Relaxed structures: P31c Ge3N4(10-10) on P-3m1 CaZn2As2(10-11)

2 cells of Ge3N4(10-10) on 3 of CaZn2As2(10-11), with [1-21-3] along [1-10-1]; the film is strained by +4.5% and −4.6% in the plane and +0.3% along its normal. The learned potential PET-MAD placed the film on the substrate, for up to three pairs of terminations. DFT then relaxed up to 6 Å on each side of the interface, with the rest of the substrate held and the rest of the film rigid, and the same atoms of each slab alone.

The interface (42 As, 21 Ca, 72 Ge, 96 N and 42 Zn atoms), relaxed in r2SCAN+rVV10:
273
Lattice="-6.2004 -7.8292 0 6.2004 -7.8292 0 0 0 56" pbc="T T F"
Zn -0.004 -13.222 7.023
Zn -2.071 -5.393 7.023
Zn 2.063 -5.393 7.023
As -2.072 -11.954 7.142
As 2.062 -11.954 7.142
As -0.005 -4.125 7.142
Ca -4.143 -9.839 7.464
Ca -0.009 -9.839 7.464
Ca 4.125 -9.839 7.464
As -0.009 -15.559 7.588
As -2.076 -7.73 7.588
As 2.058 -7.73 7.588
Zn -4.141 -6.597 8.492
Zn -0.007 -6.597 8.492
Zn 4.127 -6.597 8.492
Zn -2.067 -11.597 9.643
Zn 2.067 -11.597 9.643
Zn 0 -3.768 9.643
As -4.136 -10.344 10.373
As -0.003 -10.344 10.373
As 4.131 -10.344 10.373
Ca -2.071 -8.187 10.612
Ca 2.063 -8.187 10.612
Ca -0.004 -0.358 10.612
As -4.136 -6.041 10.895
As -0.003 -6.041 10.895
As 4.131 -6.041 10.895
Zn 0 -12.633 11.559
Zn -2.067 -4.803 11.559
Zn 2.067 -4.803 11.559
Zn -4.134 -9.928 12.852
Zn 0 -9.928 12.852
Zn 4.134 -9.928 12.852
As -2.067 -8.695 13.56
As 2.067 -8.695 13.56
As 0 -0.866 13.56
Ca -4.134 -6.547 13.797
Ca 0 -6.547 13.797
Ca 4.134 -6.547 13.797
As 0 -12.228 14.035
As -2.067 -4.399 14.035
As 2.067 -4.399 14.035
Zn -2.067 -10.996 14.743
Zn 2.067 -10.996 14.743
Zn 0 -3.167 14.743
Zn -2.067 -8.291 16.036
Zn 2.067 -8.291 16.036
Zn 0 -0.462 16.036
As -4.134 -7.059 16.744
As 0 -7.059 16.744
As 4.134 -7.059 16.744
Ca 0 -12.74 16.981
Ca -2.067 -4.91 16.981
Ca 2.067 -4.91 16.981
As -2.067 -10.591 17.218
As 2.067 -10.591 17.218
As 0 -2.762 17.218
Zn -4.134 -9.359 17.926
Zn 0 -9.359 17.926
Zn 4.134 -9.359 17.926
Zn -4.134 -6.654 19.219
Zn 0 -6.654 19.219
Zn 4.134 -6.654 19.219
As 0 -13.251 19.927
As -2.067 -5.422 19.927
As 2.067 -5.422 19.927
Ca -2.067 -11.103 20.165
Ca 2.067 -11.103 20.165
Ca 0 -3.274 20.165
As -4.134 -8.955 20.402
As 0 -8.955 20.402
As 4.134 -8.955 20.402
Zn 0 -15.551 21.11
Zn -2.067 -7.722 21.11
Zn 2.067 -7.722 21.11
Zn 0 -12.847 22.403
Zn -2.067 -5.017 22.403
Zn 2.067 -5.017 22.403
As -2.073 -11.59 23.083
As 2.069 -11.643 23.064
As -0.026 -3.702 23.172
Ca 0.027 -9.5 23.326
Ca -4.112 -9.425 23.333
Ca 4.096 -9.425 23.319
As 2.071 -7.31 23.522
As 0.027 -15.179 23.613
As -2.035 -7.334 23.577
Zn 0.023 -6.073 24.214
Zn -4.115 -6.163 24.348
Zn 4.181 -6.131 24.251
Zn 1.95 -11.536 25.544
Zn -1.807 -11.357 25.55
Zn -0.356 -3.47 25.673
As 0.14 -10.094 26.317
As 3.755 -10.005 26.265
As -4.035 -9.991 26.366
Ca 2.063 -7.598 26.428
Ca -1.871 -7.867 26.533
As 0.031 -5.653 26.645
As 4.248 -5.74 26.665
As -4.067 -5.817 26.83
Zn 2.173 -4.561 27.056
Ca -0.158 -0.399 27.08
Zn -2.059 -5.114 27.974
Zn 0.086 -13.482 28.15
Ge -3.363 -9.453 28.641
Ge 3.056 -9.517 28.609
Ge -0.085 -10.673 28.661
N -1.508 -9.509 28.945
N 4.853 -9.47 29.076
N 3.036 -7.695 29.326
N 0.124 -15.067 29.434
N -0.58 -12.232 29.411
N -3.157 -7.682 29.415
N 1.556 -10.18 29.456
N -1.048 -4.496 29.452
Ge -0.255 -2.943 29.628
N 1.576 -2.549 29.577
N -0.041 -7.009 29.875
Ge -1.451 -8.102 30.12
Ge 4.773 -7.922 30.105
Ge 1.661 -7.276 30.515
Ge -4.581 -7.224 30.503
Ge -0.285 -5.363 30.886
Ge -0.151 -12.667 31.126
Ge 1.638 -10.216 31.319
N 1.542 -13.46 31.399
N 1.583 -5.634 31.352
Ge 1.704 -2.391 31.414
N -0.003 -3.201 31.557
N 4.771 -8.499 31.85
N -2.975 -11.033 31.925
N 3.187 -11.02 31.86
N -1.459 -8.569 31.882
N -4.569 -8.479 31.861
N 1.686 -8.509 31.866
N -1.591 -13.539 32.008
N 0.142 -11.066 31.959
N -1.636 -5.739 32.112
Ge -3.269 -4.914 32.416
Ge 2.933 -4.935 32.402
Ge -1.452 -2.401 32.429
Ge -1.402 -10.254 32.474
Ge -1.425 -7.248 33.106
Ge 4.791 -7.196 33.088
Ge 1.669 -8.157 33.63
Ge -4.531 -8.14 33.633
N 0.118 -15.082 34.11
N -2.966 -7.322 34.109
N 0.118 -7.253 34.11
N 3.234 -7.322 34.109
N -3.605 -4.633 34.223
N 2.595 -4.633 34.223
N -1.535 -10.256 34.286
N -1.535 -2.427 34.286
N -4.656 -9.697 34.612
N 1.544 -9.697 34.612
Ge -3.21 -10.812 34.902
Ge 2.99 -10.812 34.902
Ge -0.11 -9.925 35.436
Ge -3.212 -6.01 35.373
Ge 2.989 -6.01 35.373
Ge -0.11 -2.096 35.436
Ge -0.11 -14.726 35.907
Ge -0.11 -6.896 35.907
N -1.556 -13.612 36.196
N -1.556 -5.783 36.196
N -4.635 -6.34 36.524
N 1.565 -6.34 36.524
N -0.504 -8.547 36.585
N -0.504 -0.718 36.585
N -2.983 -11.171 36.697
N 0.135 -11.241 36.697
N 3.217 -11.17 36.697
N 0.135 -3.412 36.697
Ge -1.428 -12.074 37.183
Ge -1.428 -4.245 37.183
Ge 1.686 -11.114 37.719
Ge 1.686 -3.285 37.719
Ge -0.151 -8.788 38.377
Ge -4.517 -6.291 38.364
Ge 1.683 -6.291 38.364
Ge -0.151 -0.959 38.377
N -4.673 -9.552 38.647
N 1.527 -9.552 38.647
N 0.116 -14.915 38.962
N -1.406 -12.422 38.968
N 1.694 -12.42 38.968
N -2.984 -7.087 38.973
N 0.116 -7.086 38.962
N 3.216 -7.087 38.973
N -1.406 -4.593 38.968
N 1.694 -4.591 38.968
N -1.572 -9.553 39.291
N 4.629 -9.552 39.291
Ge -3.251 -8.789 39.56
Ge 2.949 -8.789 39.56
Ge -1.418 -6.293 39.572
Ge 4.782 -6.293 39.572
Ge -1.412 -11.116 40.216
Ge -1.412 -3.287 40.216
Ge 1.672 -12.074 40.753
Ge 1.672 -4.245 40.753
N -2.966 -11.237 41.237
N 0.118 -11.168 41.238
N 3.234 -11.237 41.237
N 0.118 -3.339 41.238
N -3.605 -8.547 41.351
N 2.595 -8.547 41.351
N -1.535 -6.341 41.414
N 4.666 -6.341 41.414
N 1.544 -13.612 41.74
N 1.544 -5.783 41.74
Ge -3.21 -6.897 42.03
Ge 2.99 -6.897 42.03
Ge -3.212 -9.925 42.501
Ge 2.989 -9.925 42.501
Ge -0.11 -13.839 42.564
Ge -0.11 -6.01 42.564
Ge -0.11 -10.811 43.035
Ge -0.11 -2.982 43.035
N -1.556 -9.697 43.324
N 4.644 -9.697 43.324
N -0.504 -12.461 43.713
N 1.565 -10.255 43.652
N -0.504 -4.632 43.713
N 1.565 -2.425 43.652
N 0.135 -15.155 43.825
N -2.983 -7.256 43.825
N 0.135 -7.326 43.825
N 3.217 -7.256 43.825
Ge -1.429 -8.142 44.271
Ge 4.772 -8.142 44.271
Ge -4.521 -7.197 44.848
Ge 1.679 -7.197 44.848
Ge -0.167 -12.73 45.526
Ge 1.639 -10.22 45.502
Ge -0.167 -4.901 45.526
Ge 1.639 -2.39 45.502
N 1.48 -13.52 45.866
N 1.48 -5.69 45.866
N -1.456 -8.501 46.025
N 4.745 -8.5 46.025
N 0.062 -10.998 46.059
N -4.597 -8.517 46.074
N 1.603 -8.517 46.074
N 0.062 -3.169 46.059
N -1.564 -13.397 46.497
N -3.165 -10.988 46.47
N 3.035 -10.988 46.47
Ge -1.487 -10.21 46.54
N -1.564 -5.568 46.497
Ge -1.487 -2.38 46.54
Ge -3.385 -5.269 47.162
Ge 2.816 -5.269 47.162
Ge -1.456 -7.189 47.286
Ge 4.744 -7.189 47.286
Ge -4.508 -7.946 47.819
Ge 1.692 -7.946 47.819
N -3.072 -6.972 48.064
N 3.129 -6.972 48.064
N -0.068 -15.404 48.446
N -0.068 -7.575 48.446
Ge -3.456 -10.793 48.494
Ge 2.745 -10.793 48.494
N -1.623 -10.188 48.463
N -1.623 -2.358 48.463
N 2.21 -12.403 48.731
N 2.21 -4.574 48.731
N -4.575 -9.438 48.99
N 1.625 -9.438 48.99
Ge -0.191 -9.303 48.999
Ge -0.191 -1.473 48.999

The strained slab of P31c Ge3N4(10-10) alone (72 Ge and 96 N atoms), relaxed in r2SCAN+rVV10:
168
Lattice="-6.2004 -7.8292 0 6.2004 -7.8292 0 0 0 33.6" pbc="T T F"
N -1.493 -9.482 6.92
N 4.705 -9.48 6.921
Ge -3.296 -9.334 6.871
Ge 2.898 -9.334 6.864
N -0.906 -12.453 7.146
N -0.905 -4.619 7.149
Ge -0.364 -10.838 7.37
N 1.459 -10.214 7.413
N -3.174 -7.617 7.449
N 3.028 -7.617 7.447
Ge -0.363 -3.004 7.373
N 1.462 -2.385 7.41
N 0.019 -14.817 7.814
N 0.02 -6.988 7.816
Ge -1.41 -7.977 8.054
Ge 4.79 -7.976 8.056
Ge -4.568 -7.216 8.585
Ge 1.635 -7.218 8.585
Ge -0.291 -13.114 8.728
Ge -0.289 -5.285 8.729
Ge 1.61 -10.238 9.324
Ge 1.607 -2.41 9.323
N 1.53 -13.433 9.394
N -0.072 -11.014 9.408
N 1.531 -5.606 9.393
N -0.075 -3.186 9.41
N -3.049 -11.026 9.832
N 3.152 -11.027 9.833
N -1.488 -8.543 9.806
N 4.711 -8.544 9.808
N -4.554 -8.532 9.854
N 1.647 -8.531 9.856
N -1.628 -13.542 10.021
N -1.627 -5.715 10.021
Ge -1.469 -10.247 10.38
Ge -3.276 -4.931 10.36
Ge 2.924 -4.93 10.36
Ge -1.471 -2.418 10.381
Ge -1.422 -7.221 11.033
Ge 4.778 -7.221 11.033
Ge -4.53 -8.169 11.606
Ge 1.67 -8.168 11.607
N 0.117 -15.108 12.061
N -2.967 -7.348 12.059
N 0.117 -7.279 12.061
N 3.233 -7.348 12.059
N -1.536 -10.282 12.236
N -3.606 -4.659 12.174
N 2.594 -4.658 12.174
N -1.536 -2.453 12.236
N -4.657 -9.723 12.563
N 1.543 -9.723 12.563
Ge -3.211 -10.837 12.852
Ge 2.989 -10.837 12.852
Ge -3.213 -6.036 13.324
Ge 2.987 -6.036 13.324
Ge -0.112 -9.951 13.387
Ge -0.112 -2.121 13.387
Ge -0.111 -14.751 13.857
Ge -0.111 -6.922 13.857
N -1.558 -13.638 14.146
N -1.558 -5.809 14.146
N -0.505 -8.573 14.535
N -4.636 -6.366 14.474
N 1.564 -6.366 14.474
N -0.505 -0.744 14.535
N 0.134 -11.267 14.648
N -2.985 -11.196 14.648
N 3.216 -11.196 14.648
N 0.134 -3.437 14.648
Ge -1.429 -12.1 15.133
Ge -1.429 -4.271 15.133
Ge 1.685 -11.14 15.669
Ge 1.685 -3.311 15.669
Ge -0.152 -8.814 16.328
Ge -4.518 -6.317 16.315
Ge 1.682 -6.317 16.315
Ge -0.152 -0.985 16.328
N -4.674 -9.578 16.597
N 1.526 -9.577 16.597
N 0.115 -14.941 16.913
N -1.407 -12.448 16.919
N 1.693 -12.445 16.918
N -2.985 -7.113 16.924
N 0.115 -7.112 16.913
N 3.215 -7.113 16.924
N -1.407 -4.618 16.919
N 1.693 -4.616 16.918
N -1.573 -9.578 17.241
N 4.627 -9.578 17.241
Ge -3.252 -8.814 17.51
Ge 2.948 -8.814 17.51
Ge -1.419 -6.319 17.523
Ge 4.781 -6.319 17.523
Ge -1.413 -11.141 18.167
Ge -1.413 -3.312 18.167
Ge 1.671 -12.1 18.703
Ge 1.671 -4.27 18.703
N -2.967 -11.263 19.187
N 3.233 -11.263 19.187
N 0.117 -11.194 19.189
N 0.117 -3.364 19.189
N -3.606 -8.573 19.302
N 2.594 -8.573 19.302
N -1.536 -6.367 19.364
N 4.665 -6.367 19.364
N 1.543 -13.638 19.691
N 1.543 -5.808 19.691
Ge -3.211 -6.923 19.98
Ge 2.989 -6.923 19.98
Ge -0.112 -13.865 20.515
Ge -3.213 -9.951 20.452
Ge 2.987 -9.951 20.452
Ge -0.112 -6.036 20.515
Ge -0.111 -10.837 20.985
Ge -0.111 -3.007 20.985
N -1.558 -9.723 21.274
N 4.643 -9.723 21.274
N 1.564 -10.28 21.602
N 1.564 -2.451 21.602
N -0.505 -12.487 21.663
N -0.505 -4.658 21.663
N 0.134 -15.181 21.776
N 0.134 -7.352 21.776
N -2.985 -7.282 21.776
N 3.216 -7.282 21.776
Ge -1.43 -8.168 22.221
Ge 4.77 -8.168 22.221
Ge -4.522 -7.223 22.798
Ge 1.678 -7.223 22.798
Ge -0.168 -12.756 23.477
Ge 1.638 -10.245 23.452
Ge -0.168 -4.927 23.477
Ge 1.637 -2.416 23.452
N 1.479 -13.545 23.816
N 1.479 -5.716 23.816
N 0.061 -11.024 24.01
N -4.598 -8.542 24.024
N -1.457 -8.526 23.975
N 1.602 -8.542 24.024
N 4.744 -8.526 23.975
N 0.061 -3.195 24.01
N -1.565 -13.422 24.448
N -3.167 -11.013 24.421
N 3.034 -11.013 24.421
N -1.565 -5.593 24.448
Ge -1.488 -10.235 24.49
Ge -1.488 -2.406 24.49
Ge -3.386 -5.295 25.113
Ge 2.815 -5.295 25.113
Ge -1.457 -7.215 25.237
Ge 4.743 -7.215 25.237
Ge -4.51 -7.972 25.769
Ge 1.691 -7.972 25.769
N -3.073 -6.998 26.015
N 3.127 -6.998 26.015
N -0.069 -15.429 26.397
Ge -3.457 -10.819 26.445
Ge 2.744 -10.819 26.445
N -1.624 -10.213 26.414
N -0.069 -7.6 26.397
N -1.624 -2.384 26.414
N 2.209 -12.429 26.682
N 2.209 -4.6 26.682
N -4.576 -9.464 26.94
N 1.624 -9.464 26.94
Ge -0.192 -9.328 26.95
Ge -0.192 -1.499 26.95
